Relaxed structures from a DFT study of C on Si's site near the interface of nitrided SiO2 on 4H-SiC(11-20)

They can include metastable forms and reference structures, such as a clean host or a free molecule. Learned potentials proposed many of the starting structures, and made any amorphous part.

A periodic cell (C69H4N12O60Si106, charge -2), relaxed in r2SCAN:
251
Lattice="10.6618 0 0 0 10.0772 0 0.2082 1.0451 27.3764" pbc="T T T"
Si 2.716 0.089 0.586
C 2.741 2.061 0.576
Si 8.121 0.36 0.741
Si 0.988 2.841 0.665
Si 9.988 5.365 0.704
Si 6.227 7.761 0.721
C 6.445 9.633 0.681
Si 6.298 2.78 0.805
Si 4.617 5.187 0.813
Si 0.971 7.821 0.79
N 7.904 2.11 0.915
N 6.253 4.53 0.911
N 0.906 4.612 0.861
N 4.68 6.919 0.909
N 10.039 7.111 0.909
N 1.05 9.57 0.853
C 3.782 9.538 1.871
Si 5.398 0.18 2.146
C 8.966 4.646 2.137
Si 0.208 0.218 2.225
C 0.08 2.11 2.159
Si 8.948 2.749 2.191
Si 1.857 5.239 2.218
Si 7.189 5.25 2.205
C 1.92 7.12 2.219
C 7.244 7.139 2.163
Si 3.69 7.766 2.159
Si 9.022 7.789 2.197
C 9.059 9.687 2.192
C 5.374 2.073 2.251
Si 3.57 2.554 2.27
C 3.589 4.525 2.259
Si 8.093 0.231 3.741
Si 9.854 5.29 3.736
Si 6.303 7.787 3.727
C 6.308 9.671 3.711
C 8.075 2.139 3.758
Si 0.928 2.732 3.768
Si 6.275 2.738 3.758
C 0.956 4.629 3.764
C 6.295 4.639 3.763
Si 4.498 5.254 3.759
C 4.525 7.155 3.75
C 9.882 7.204 3.765
Si 1.035 7.842 3.755
C 1.094 9.747 3.825
C 2.638 1.924 3.875
C 2.35 0.462 4.425
Si 5.333 0.237 5.207
Si 3.609 7.851 5.236
C 3.517 9.747 5.192
Si 0.134 0.263 5.304
C 5.374 2.135 5.289
C 10.689 2.149 5.311
Si 3.584 2.746 5.304
Si 8.934 2.765 5.294
C 3.606 4.639 5.299
C 8.942 4.658 5.278
Si 1.837 5.282 5.288
Si 7.167 5.287 5.284
C 1.852 7.172 5.302
C 7.186 7.178 5.277
Si 8.964 7.821 5.283
C 8.959 9.701 5.295
Si 2.653 0.285 6.718
C 8.032 2.149 6.837
Si 0.935 2.772 6.823
Si 6.256 2.766 6.815
C 0.938 4.662 6.836
C 6.266 4.661 6.828
Si 4.488 5.304 6.814
Si 9.828 5.292 6.813
C 4.489 7.21 6.81
C 9.832 7.179 6.83
Si 0.946 7.808 6.825
Si 6.266 7.819 6.79
C 6.236 9.702 6.789
Si 8.03 10.327 6.797
C 2.707 2.163 6.861
C 0.917 9.674 6.877
Si 7.155 5.297 8.348
C 7.159 7.19 8.344
Si 3.603 7.838 8.344
Si 8.936 7.813 8.344
Si 5.352 10.33 8.325
C 10.7 2.143 8.374
C 5.37 2.151 8.361
Si 3.596 2.777 8.371
Si 8.926 2.767 8.363
C 3.605 4.67 8.37
C 8.93 4.658 8.362
Si 1.829 5.295 8.357
C 1.837 7.183 8.364
C 3.58 9.716 8.354
C 8.917 9.7 8.364
Si 10.7 10.32 8.374
C 8.032 2.148 9.918
C 2.701 2.152 9.928
Si 0.923 2.765 9.901
Si 6.255 2.775 9.882
C 0.931 4.656 9.903
C 6.265 4.666 9.899
Si 4.492 5.303 9.888
Si 9.817 5.289 9.89
C 4.501 7.197 9.9
C 9.831 7.184 9.891
Si 0.949 7.811 9.882
Si 6.276 7.819 9.87
C 0.933 9.699 9.938
C 6.261 9.705 9.876
Si 2.714 10.329 9.891
Si 8.037 10.33 9.889
C 5.372 2.161 11.427
C 3.613 4.672 11.438
C 8.917 4.654 11.448
Si 1.827 5.282 11.421
Si 7.144 5.3 11.425
C 1.842 7.189 11.419
C 7.17 7.197 11.414
Si 3.623 7.817 11.434
Si 8.957 7.814 11.415
C 8.929 9.705 11.445
Si 5.385 10.335 11.399
C 10.694 2.142 11.451
Si 3.583 2.779 11.451
Si 8.911 2.759 11.456
C 3.598 9.712 11.462
Si 10.709 10.321 11.471
Si 9.838 5.296 12.949
C 8.01 2.138 13.045
C 2.657 2.157 13.047
Si 0.882 2.734 13.009
Si 6.242 2.783 12.973
C 0.925 4.639 12.98
C 6.259 4.674 13.016
Si 4.474 5.303 12.989
C 4.548 7.185 13.014
C 9.882 7.183 12.959
Si 0.991 7.802 12.967
Si 6.313 7.811 12.964
C 6.285 9.706 12.951
Si 2.699 10.348 13.001
Si 8.062 10.31 13.003
C 0.944 9.689 13.086
N 2.007 7.12 14.245
N 10.568 2.018 14.336
N 5.219 2.156 14.263
N 3.487 4.639 14.318
N 7.315 7.152 14.276
Si 1.876 5.383 14.404
Si 8.931 7.829 14.429
N 9.001 9.592 14.355
Si 5.341 10.468 14.363
Si 8.982 2.776 14.532
Si 3.636 2.886 14.461
C 8.992 4.681 14.545
Si 7.236 5.392 14.452
Si 3.585 7.833 14.469
C 3.645 9.698 14.486
Si 10.592 10.341 14.558
H 3.136 10.052 15.393
O 6.341 10.13 15.583
O 0.914 5.169 15.732
H 8.405 2.291 15.808
O 6.463 4.94 15.806
O 9.633 7.123 15.751
Si 9.973 5.512 15.908
O 4.179 7.327 15.903
O 3.142 2.533 15.999
O 0.438 9.911 16.085
O 4.156 4.694 17.135
Si 5.741 5.057 17.222
Si 6.393 10.019 17.159
Si 3.336 3.33 17.408
O 9.543 5.068 17.411
Si 4.637 7.599 17.421
O 5.135 9.123 17.625
O 7.768 9.331 17.59
Si 0.535 9.977 17.712
O 6.417 1.411 17.783
O 5.842 6.572 17.766
O 0.405 1.446 18.14
O 1.904 3.589 18.084
O 6.409 4.004 18.246
O 1.954 9.429 18.267
O 4.224 2.51 18.503
O 3.428 7.333 18.461
O 10.08 9.151 18.567
Si 5.831 2.57 18.713
Si 0.958 2.669 19.022
Si 9.884 5.03 18.988
Si 8.527 9.284 19.009
O 0.449 6.045 19.32
Si 2.75 8.507 19.341
O 10.328 3.542 19.444
O 7.901 8.026 19.803
O 8.632 5.499 19.912
O 8.27 10.599 19.93
O 3.949 9.32 20.049
O 6.31 2.338 20.222
O 1.841 2.176 20.275
O 1.802 7.901 20.506
Si 0.675 6.779 20.753
Si 8.448 6.87 20.782
Si 7.215 1.212 20.959
O 9.919 7.411 21.23
O 6.157 10.147 21.435
Si 4.574 9.769 21.469
O 3.76 1.029 21.834
Si 2.361 1.823 21.755
O 1.044 5.696 21.901
O 7.484 6.632 22.04
O 8.068 1.964 22.109
O 1.178 0.94 22.425
O 4.337 8.555 22.499
O 2.659 3.143 22.642
O 9.715 4.087 22.654
O 7.031 4.221 22.917
Si 8.345 3.267 23.049
Si 0.206 5.134 23.183
Si 6.862 5.792 23.303
O 5.324 6.294 23.54
Si 4.943 7.869 23.839
O 10.19 6.346 23.972
Si 0.988 10.797 24.025
O 6.388 8.534 24.065
Si 2.326 3.347 24.224
O 1.242 4.534 24.252
O 10.087 10.71 24.341
O 1.831 9.507 24.457
O 8.572 2.773 24.573
O 7.716 5.965 24.669
O 1.597 2.018 24.773
O 8.894 8.247 25.014
O 7.566 10.507 25.042
O 3.611 3.661 25.119
Si 9.12 6.652 25.134
O 3.956 8.187 25.075
Si 8.905 1.316 25.202
Si 7.436 8.915 25.218
Si 2.8 9.154 25.722
O 3.321 10.513 26.446
O 9.571 6.117 26.582
O 6.934 8.325 26.617
Si 4.067 3.912 26.666
O 9.267 1.313 26.76
O 5.63 3.405 26.837
H 0.441 3.586 26.807
O 1.881 8.345 26.775
O 4.146 5.542 26.858
H 6.103 11.037 27.18

A periodic cell (C69H4N12O60Si106, charge -1, net moment 1 μB), relaxed in r2SCAN:
251
Lattice="10.6618 0 0 0 10.0772 0 0.2082 1.0451 27.3764" pbc="T T T"
Si 2.709 0.101 0.583
C 2.74 2.073 0.576
Si 8.115 0.369 0.732
Si 0.984 2.854 0.655
Si 9.982 5.372 0.695
Si 6.227 7.768 0.715
C 6.436 9.642 0.685
Si 6.295 2.792 0.796
Si 4.616 5.2 0.803
Si 0.967 7.826 0.787
N 7.898 2.118 0.916
N 6.249 4.541 0.91
N 0.902 4.622 0.861
N 4.677 6.932 0.914
N 10.036 7.119 0.91
N 1.048 9.577 0.872
C 3.77 9.55 1.887
Si 5.395 0.192 2.144
C 8.963 4.655 2.137
Si 0.191 0.237 2.217
C 0.073 2.12 2.154
C 5.371 2.085 2.249
Si 3.577 2.588 2.248
Si 8.941 2.76 2.186
Si 1.852 5.246 2.215
Si 7.187 5.259 2.202
C 1.915 7.13 2.224
C 7.241 7.148 2.164
Si 3.688 7.769 2.158
Si 9.018 7.793 2.194
C 9.051 9.693 2.194
C 3.588 4.542 2.255
Si 8.081 0.239 3.732
Si 9.854 5.289 3.732
Si 6.302 7.789 3.726
C 6.295 9.675 3.716
C 2.653 1.922 3.84
C 8.073 2.144 3.758
Si 0.926 2.726 3.756
Si 6.274 2.748 3.754
C 0.958 4.624 3.763
C 6.292 4.646 3.762
Si 4.496 5.259 3.759
C 4.521 7.168 3.756
C 9.884 7.209 3.763
Si 1.036 7.838 3.758
C 1.116 9.776 3.835
C 2.485 0.39 4.166
Si 5.334 0.253 5.21
Si 3.597 7.848 5.239
C 3.477 9.781 5.183
Si 0.068 0.253 5.31
C 5.377 2.142 5.289
C 10.696 2.142 5.307
Si 3.588 2.734 5.299
Si 8.934 2.769 5.293
C 3.601 4.63 5.295
C 8.944 4.661 5.277
Si 1.835 5.276 5.289
Si 7.167 5.287 5.284
C 1.848 7.17 5.302
C 7.185 7.178 5.277
Si 8.962 7.807 5.283
C 8.947 9.693 5.287
Si 2.696 0.261 6.821
C 8.035 2.149 6.835
Si 0.933 2.771 6.829
Si 6.259 2.77 6.818
C 0.939 4.658 6.835
C 6.266 4.663 6.827
Si 4.487 5.298 6.812
Si 9.828 5.291 6.817
C 4.487 7.211 6.805
C 9.835 7.182 6.83
Si 0.949 7.807 6.824
Si 6.269 7.814 6.793
C 6.232 9.701 6.785
Si 8.028 10.329 6.803
C 2.705 2.148 6.857
C 0.931 9.693 6.86
C 7.159 7.189 8.343
Si 5.371 10.332 8.335
C 5.372 2.15 8.36
C 10.702 2.144 8.373
Si 3.598 2.777 8.374
Si 8.926 2.768 8.367
C 3.604 4.668 8.366
C 8.931 4.658 8.362
Si 1.827 5.292 8.361
Si 7.156 5.295 8.353
C 1.835 7.184 8.363
Si 3.608 7.816 8.353
Si 8.937 7.809 8.35
C 3.598 9.701 8.367
C 8.92 9.698 8.359
Si 10.701 10.326 8.378
C 2.704 2.149 9.925
C 8.034 2.147 9.916
Si 0.924 2.765 9.907
Si 6.258 2.775 9.888
C 0.932 4.655 9.902
C 6.268 4.664 9.899
Si 4.494 5.296 9.894
Si 9.817 5.286 9.896
C 4.504 7.192 9.902
C 9.832 7.183 9.891
Si 0.949 7.807 9.89
Si 6.28 7.814 9.877
C 0.935 9.696 9.933
C 6.267 9.702 9.877
Si 2.713 10.329 9.909
Si 8.043 10.329 9.896
C 10.697 2.14 11.45
C 5.375 2.16 11.426
C 3.614 4.669 11.438
C 8.919 4.652 11.449
Si 1.828 5.279 11.428
Si 7.146 5.298 11.432
C 1.844 7.186 11.418
C 7.172 7.194 11.414
Si 3.625 7.811 11.442
Si 8.959 7.811 11.422
C 8.932 9.703 11.444
Si 5.39 10.334 11.407
Si 3.586 2.777 11.458
Si 8.913 2.757 11.462
C 3.603 9.708 11.46
Si 10.71 10.32 11.478
C 8.014 2.136 13.045
C 2.66 2.155 13.046
Si 0.885 2.732 13.013
Si 6.245 2.781 12.978
C 0.926 4.636 12.98
C 6.261 4.671 13.016
Si 4.476 5.301 12.994
Si 9.84 5.294 12.956
C 4.549 7.183 13.013
C 9.884 7.181 12.959
Si 0.991 7.799 12.972
Si 6.315 7.808 12.969
C 6.287 9.703 12.951
Si 2.701 10.347 13.007
Si 8.065 10.308 13.009
C 0.946 9.687 13.084
N 2.01 7.117 14.243
N 10.57 2.015 14.333
N 5.221 2.153 14.261
N 3.488 4.637 14.316
N 7.318 7.149 14.275
Si 1.878 5.381 14.41
Si 8.932 7.827 14.435
N 9.004 9.589 14.353
Si 5.344 10.466 14.369
Si 8.985 2.775 14.538
Si 3.639 2.883 14.468
C 8.994 4.678 14.547
Si 7.237 5.389 14.459
Si 3.587 7.83 14.475
C 3.647 9.696 14.486
Si 10.594 10.338 14.565
H 3.138 10.049 15.393
O 6.347 10.125 15.582
O 0.915 5.166 15.732
H 8.406 2.285 15.809
O 6.46 4.935 15.806
O 9.637 7.12 15.75
Si 9.974 5.509 15.915
O 4.183 7.322 15.902
O 3.144 2.529 16
O 0.441 9.904 16.084
O 4.156 4.689 17.132
Si 5.74 5.053 17.227
Si 6.394 10.016 17.162
Si 3.335 3.327 17.414
O 9.539 5.064 17.412
Si 4.637 7.596 17.424
O 5.133 9.121 17.619
O 7.769 9.329 17.591
Si 0.535 9.973 17.716
O 6.414 1.411 17.779
O 5.843 6.569 17.765
O 0.401 1.444 18.131
O 1.9 3.586 18.08
O 6.409 4 18.247
O 1.956 9.428 18.267
O 4.223 2.508 18.507
O 3.425 7.329 18.458
O 10.08 9.146 18.566
Si 5.831 2.567 18.716
Si 0.952 2.665 19.018
Si 9.878 5.024 18.991
Si 8.528 9.28 19.011
O 0.443 6.04 19.319
Si 2.749 8.502 19.341
O 10.323 3.536 19.443
O 7.899 8.023 19.803
O 8.625 5.494 19.914
O 8.271 10.595 19.934
O 3.951 9.311 20.049
O 6.311 2.333 20.223
O 1.835 2.169 20.27
O 1.798 7.898 20.504
Si 0.671 6.777 20.751
Si 8.444 6.866 20.781
Si 7.214 1.207 20.962
O 9.915 7.404 21.232
O 6.156 10.142 21.44
Si 4.572 9.767 21.468
Si 2.359 1.82 21.748
O 3.757 1.028 21.832
O 1.043 5.694 21.9
O 7.479 6.63 22.042
O 8.064 1.959 22.116
O 1.177 0.94 22.426
O 4.33 8.559 22.507
O 2.654 3.142 22.636
O 9.709 4.088 22.655
O 7.025 4.218 22.925
Si 8.34 3.266 23.047
Si 0.203 5.134 23.178
Si 6.858 5.79 23.301
O 5.321 6.297 23.549
Si 4.943 7.872 23.838
O 10.192 6.347 23.974
Si 0.989 10.799 24.024
O 6.387 8.537 24.068
Si 2.32 3.348 24.213
O 1.235 4.531 24.252
O 10.09 10.706 24.352
O 1.835 9.513 24.466
O 8.573 2.775 24.575
O 7.711 5.967 24.671
O 1.6 2.018 24.778
O 8.896 8.248 25.023
O 3.605 3.665 25.116
Si 9.117 6.651 25.126
O 3.965 8.195 25.088
O 7.566 10.509 25.058
Si 8.906 1.319 25.199
Si 7.438 8.916 25.215
Si 2.805 9.157 25.721
O 3.321 10.516 26.464
O 9.564 6.119 26.583
O 6.934 8.33 26.621
Si 4.064 3.923 26.651
O 9.266 1.319 26.764
O 5.625 3.413 26.837
H 0.436 3.594 26.802
O 1.886 8.353 26.784
O 4.142 5.551 26.857
H 6.1 11.043 27.178

A periodic cell (C69H4N12O60Si106, charge +1, net moment 1 μB), relaxed in r2SCAN:
251
Lattice="10.6618 0 0 0 10.0772 0 0.2082 1.0451 27.3764" pbc="T T T"
Si 2.656 0.141 0.512
C 2.726 2.085 0.574
Si 0.964 2.875 0.632
Si 8.097 0.38 0.726
Si 9.966 5.38 0.675
Si 6.238 7.762 0.704
C 6.388 9.644 0.69
Si 6.285 2.809 0.783
Si 4.609 5.202 0.788
Si 0.962 7.823 0.779
N 7.874 2.122 0.924
N 0.894 4.634 0.856
N 6.238 4.553 0.911
N 4.671 6.941 0.911
N 10.036 7.128 0.908
N 1.052 9.586 0.894
C 3.8 9.529 1.824
C 0.058 2.135 2.138
C 8.957 4.665 2.132
Si 5.436 0.234 2.173
Si 0.164 0.268 2.2
Si 3.576 2.621 2.227
Si 8.924 2.775 2.182
Si 1.834 5.242 2.212
Si 7.184 5.267 2.201
C 1.907 7.135 2.229
C 7.238 7.156 2.163
Si 3.686 7.694 2.164
Si 9.019 7.794 2.19
C 9.04 9.698 2.192
C 5.358 2.103 2.259
C 3.579 4.551 2.253
Si 8.089 0.251 3.735
Si 0.903 2.724 3.738
Si 9.848 5.286 3.732
Si 6.312 7.787 3.73
C 6.293 9.681 3.723
C 2.65 1.881 3.839
C 8.072 2.153 3.757
Si 6.279 2.768 3.764
C 0.959 4.615 3.76
C 6.292 4.658 3.761
Si 4.497 5.252 3.767
C 4.521 7.173 3.758
C 9.888 7.212 3.759
Si 1.035 7.812 3.774
C 1.174 9.786 3.81
C 2.497 0.378 4.138
C 3.466 9.787 5.11
Si 5.356 0.277 5.225
Si 0.06 0.271 5.34
C 10.7 2.143 5.3
C 5.388 2.153 5.291
Si 3.611 2.732 5.313
Si 8.929 2.777 5.299
C 3.599 4.621 5.288
C 8.947 4.665 5.274
Si 1.83 5.262 5.299
Si 7.169 5.292 5.292
C 1.844 7.158 5.306
C 7.189 7.185 5.272
Si 3.585 7.823 5.251
Si 8.968 7.802 5.289
C 8.965 9.693 5.271
C 2.708 2.148 6.85
C 8.042 2.151 6.833
Si 0.932 2.779 6.841
Si 6.269 2.78 6.835
C 0.939 4.657 6.834
C 6.27 4.669 6.825
Si 4.49 5.293 6.822
Si 9.827 5.291 6.829
C 4.487 7.213 6.796
C 9.836 7.184 6.829
Si 0.947 7.795 6.84
Si 6.275 7.813 6.801
C 0.937 9.691 6.848
C 6.238 9.703 6.775
Si 8.04 10.336 6.813
Si 2.682 0.275 6.853
C 7.16 7.193 8.339
C 3.608 9.699 8.342
Si 5.384 10.338 8.344
C 10.706 2.144 8.368
C 5.377 2.153 8.357
Si 3.606 2.781 8.388
Si 8.93 2.772 8.38
C 3.606 4.67 8.362
C 8.933 4.661 8.361
Si 1.828 5.291 8.374
Si 7.158 5.299 8.366
C 1.837 7.185 8.361
Si 3.611 7.808 8.361
Si 8.937 7.809 8.362
C 8.924 9.699 8.353
Si 10.7 10.329 8.394
C 8.039 2.149 9.914
C 2.708 2.151 9.92
Si 0.927 2.768 9.918
Si 6.264 2.779 9.901
C 0.934 4.656 9.902
C 6.27 4.668 9.898
Si 4.497 5.298 9.905
Si 9.819 5.288 9.909
C 4.506 7.194 9.896
C 9.833 7.185 9.889
Si 0.95 7.806 9.902
Si 6.282 7.816 9.886
C 0.939 9.697 9.926
C 6.27 9.704 9.872
Si 2.714 10.333 9.914
Si 8.046 10.333 9.907
C 10.701 2.142 11.448
C 5.379 2.162 11.425
C 3.616 4.671 11.436
C 8.921 4.654 11.449
Si 1.83 5.28 11.439
Si 7.148 5.3 11.444
C 1.845 7.187 11.417
C 7.174 7.197 11.412
Si 3.626 7.811 11.45
Si 8.961 7.813 11.432
C 3.607 9.709 11.449
C 8.935 9.705 11.441
Si 5.394 10.338 11.415
Si 3.59 2.779 11.469
Si 8.917 2.76 11.473
Si 10.713 10.322 11.488
C 6.289 9.706 12.949
C 8.017 2.139 13.045
C 2.665 2.158 13.044
Si 0.889 2.735 13.022
Si 6.25 2.785 12.987
C 0.929 4.638 12.981
C 6.264 4.674 13.016
Si 4.479 5.303 13.003
Si 9.841 5.296 12.967
C 4.55 7.186 13.009
C 9.885 7.184 12.959
Si 0.992 7.801 12.98
Si 6.315 7.811 12.977
Si 8.066 10.312 13.017
Si 2.702 10.351 13.01
C 0.948 9.69 13.079
N 2.013 7.118 14.238
N 10.572 2.016 14.329
N 5.223 2.154 14.257
N 3.49 4.638 14.313
N 7.32 7.15 14.273
N 9.008 9.591 14.348
Si 1.88 5.384 14.419
Si 8.932 7.83 14.443
Si 5.348 10.468 14.378
Si 8.989 2.779 14.547
Si 3.643 2.886 14.48
C 8.996 4.681 14.549
Si 7.238 5.391 14.471
Si 3.589 7.833 14.481
C 3.65 9.698 14.482
Si 10.597 10.34 14.572
H 3.138 10.053 15.387
O 6.357 10.125 15.579
O 0.915 5.167 15.732
O 9.64 7.122 15.749
H 8.405 2.281 15.811
O 6.457 4.93 15.806
Si 9.975 5.511 15.926
O 4.19 7.317 15.895
O 3.146 2.527 16.002
O 0.446 9.894 16.077
O 4.157 4.685 17.129
Si 5.741 5.049 17.234
Si 6.396 10.015 17.165
Si 3.337 3.325 17.423
O 9.532 5.06 17.414
Si 4.64 7.593 17.424
O 5.13 9.121 17.608
O 7.77 9.325 17.59
Si 0.535 9.966 17.715
O 6.413 1.411 17.776
O 5.847 6.568 17.761
O 0.392 1.441 18.113
O 1.897 3.58 18.079
O 6.413 3.998 18.252
O 1.958 9.428 18.264
O 3.423 7.325 18.449
O 4.224 2.507 18.515
O 10.082 9.136 18.563
Si 5.834 2.564 18.72
Si 0.943 2.656 19.005
Si 9.872 5.014 18.995
Si 8.53 9.273 19.009
O 0.437 6.031 19.319
Si 2.748 8.496 19.334
O 10.317 3.526 19.442
O 7.9 8.015 19.802
O 8.62 5.481 19.92
O 8.273 10.584 19.938
O 3.954 9.299 20.046
O 6.314 2.325 20.228
O 1.821 2.147 20.259
O 1.797 7.895 20.501
Si 0.672 6.772 20.744
Si 8.444 6.859 20.777
Si 7.214 1.195 20.959
O 9.914 7.389 21.242
O 6.153 10.135 21.449
Si 4.571 9.761 21.459
Si 2.352 1.807 21.729
O 3.744 1.013 21.837
O 1.051 5.69 21.9
O 7.479 6.625 22.045
O 8.062 1.94 22.128
O 1.167 0.941 22.433
O 4.317 8.56 22.515
O 2.645 3.131 22.623
O 9.704 4.084 22.655
O 7.02 4.205 22.935
Si 8.338 3.257 23.037
Si 0.203 5.128 23.163
Si 6.855 5.78 23.289
O 5.319 6.287 23.558
Si 4.947 7.863 23.82
O 10.201 6.338 23.98
Si 0.993 10.8 24.021
O 6.388 8.533 24.065
Si 2.308 3.34 24.188
O 1.224 4.518 24.254
O 10.103 10.69 24.389
O 1.845 9.517 24.48
O 8.578 2.772 24.577
O 7.701 5.966 24.673
O 1.618 2.007 24.794
O 8.901 8.243 25.035
O 3.594 3.663 25.108
Si 9.11 6.642 25.105
O 3.99 8.191 25.104
O 7.562 10.505 25.079
Si 8.902 1.318 25.188
Si 7.443 8.909 25.196
Si 2.822 9.142 25.704
O 3.348 10.504 26.49
Si 4.059 3.936 26.619
O 9.548 6.118 26.583
O 6.936 8.337 26.621
O 9.241 1.317 26.774
O 5.61 3.416 26.843
H 0.423 3.6 26.782
O 1.91 8.363 26.8
O 4.126 5.559 26.855
H 6.078 11.047 27.167
